Relaxed surfaces of NbAl3 (I4/mmm)

Miller indices refer to the conventional cell with roughly a = 3.8 Å, c = 8.6 Å. A slab's termination, or an adsorbate's site, needn't be the most stable one. Unless it was free, the lattice is the bulk crystal's, which may come from another functional.

A (112) slab (12 Al and 4 Nb atoms), relaxed in RPBE:
16
Lattice="5.134 0 0 0 5.4812 0 0 0 21.7324" pbc="T T F"
Al 0.045 2.741 7.181
Al 2.587 1.322 7.393
Al 2.587 4.16 7.393
Nb 5.094 0 7.483
Al 3.646 0 9.748
Al 1.082 1.373 9.687
Nb 3.663 2.741 9.663
Al 1.082 4.108 9.687
Al 4.797 1.367 12.045
Al 2.234 2.741 11.984
Al 4.797 4.114 12.045
Nb 2.216 0 12.069
Nb 0.785 2.741 14.249
Al 3.293 1.419 14.34
Al 3.293 4.062 14.34
Al 0.7 0 14.552

A (112) slab with H added as an adsorbate (12 Al, 1 H and 4 Nb atoms), relaxed in RPBE with the first 8 atoms held:
17
Lattice="5.134 0 0 0 5.4812 0 0 0 21.7324" pbc="T T F"
Al 0.045 2.741 5.931
Al 2.587 1.322 6.143
Al 2.587 4.16 6.143
Nb 5.094 0 6.233
Al 1.082 1.373 8.437
Nb 3.663 2.741 8.413
Al 1.082 4.108 8.437
Al 3.646 0 8.498
Al 2.227 2.739 10.731
Al 4.771 1.371 10.772
Al 4.809 4.111 10.764
Nb 2.213 0.001 10.852
Nb 0.819 2.787 12.999
Al 3.349 4.061 13.042
Al 3.311 1.417 13.14
Al 0.648 0.038 13.289
H 1.605 4.066 14.206

A (112) slab with H added as an adsorbate (12 Al, 1 H and 4 Nb atoms), relaxed in RPBE with the first 8 atoms held:
17
Lattice="5.134 0 0 0 5.4812 0 0 0 21.7324" pbc="T T F"
Al 0.045 2.741 5.931
Al 2.587 1.322 6.143
Al 2.587 4.16 6.143
Nb 5.094 0 6.233
Al 1.082 1.373 8.437
Nb 3.663 2.741 8.413
Al 1.082 4.108 8.437
Al 3.646 0 8.498
Al 2.233 2.741 10.744
Al 4.792 1.366 10.763
Al 4.792 4.115 10.763
Nb 2.207 0 10.852
Nb 0.751 2.741 12.985
Al 3.31 1.402 13.081
Al 3.31 4.08 13.081
Al 0.635 0 13.303
H 2.29 2.741 14.113
